Computed properties of Cu2InGa5P4S4 (I-42m)

This crystal was built from CuIn3P2S2 (P-4m2; itself a constructed crystal) by replacing 83.3% of the In by Ga in an ordered pattern.

Structure relaxed by r2SCAN in the program VASP. Also run on that structure: the hybrid HSE06 (VASP). Relaxed separately: the machine-learned potential PET-OMAD-S.

Computing times, on virtual CPUs of a shared AMD EPYC server
Method | k-points | One run
r2SCAN (VASP) | 4×4×4 | 3.8 min on 16 CPUs
HSE06 (VASP) | 3×3×3 | 13 min on 16 CPUs
PET-OMAD-S | n/a | under 1 s on 1 CPU
One run is the wall time to compute the 16-atom cell from scratch, at fixed geometry with those k-points, plus any analysis of its bands, orbitals and charges, which differs between methods.

The formation energy's elemental references include orthorhombic P and the S8 molecule.

The crystal is tetragonal (I-42m). Its primitive cell in extended XYZ format, in Å:
16
Lattice="-3.8494 3.8494 0 -3.8494 -3.8494 0 3.8494 0 10.8255" pbc="T T T"
P -3.849 -2.019 3.94
P -3.849 2.019 3.94
P 1.831 0 6.885
P -1.831 0 6.885
S 0 1.955 9.558
S 0 -1.955 9.558
S -5.744 0 1.267
S -1.955 0 1.267
Cu 0 0 0.046
Cu 0 0 10.779
Ga 0 0 5.413
Ga -1.925 -1.925 2.602
Ga -1.925 1.925 2.602
Ga -1.925 -1.925 8.223
Ga -1.925 1.925 8.223
In -3.849 0 5.413

Band gap (eV): r2SCAN gives 0.87, HSE06 gives 1.69
Formation energy (eV/atom): r2SCAN gives −0.572, PET-OMAD-S gives −0.467
Volume per atom (Å³): r2SCAN gives 20.05, PET-OMAD-S gives 19.79
Bulk modulus (GPa): PET-OMAD-S gives 78
Harmonic-mean electron mass (m_e): r2SCAN gives 0.148

In r2SCAN the gap is direct in this ordered cell; the valence edge is mainly Cu d and S p.

At 0 K, PET-OMAD-S finds no imaginary vibration in a supercell of 64 atoms. Its r2SCAN energy of mixing from CuIn3P2S2 and CuGa3P2S2 in the P-4m2 structure is +16 meV/atom.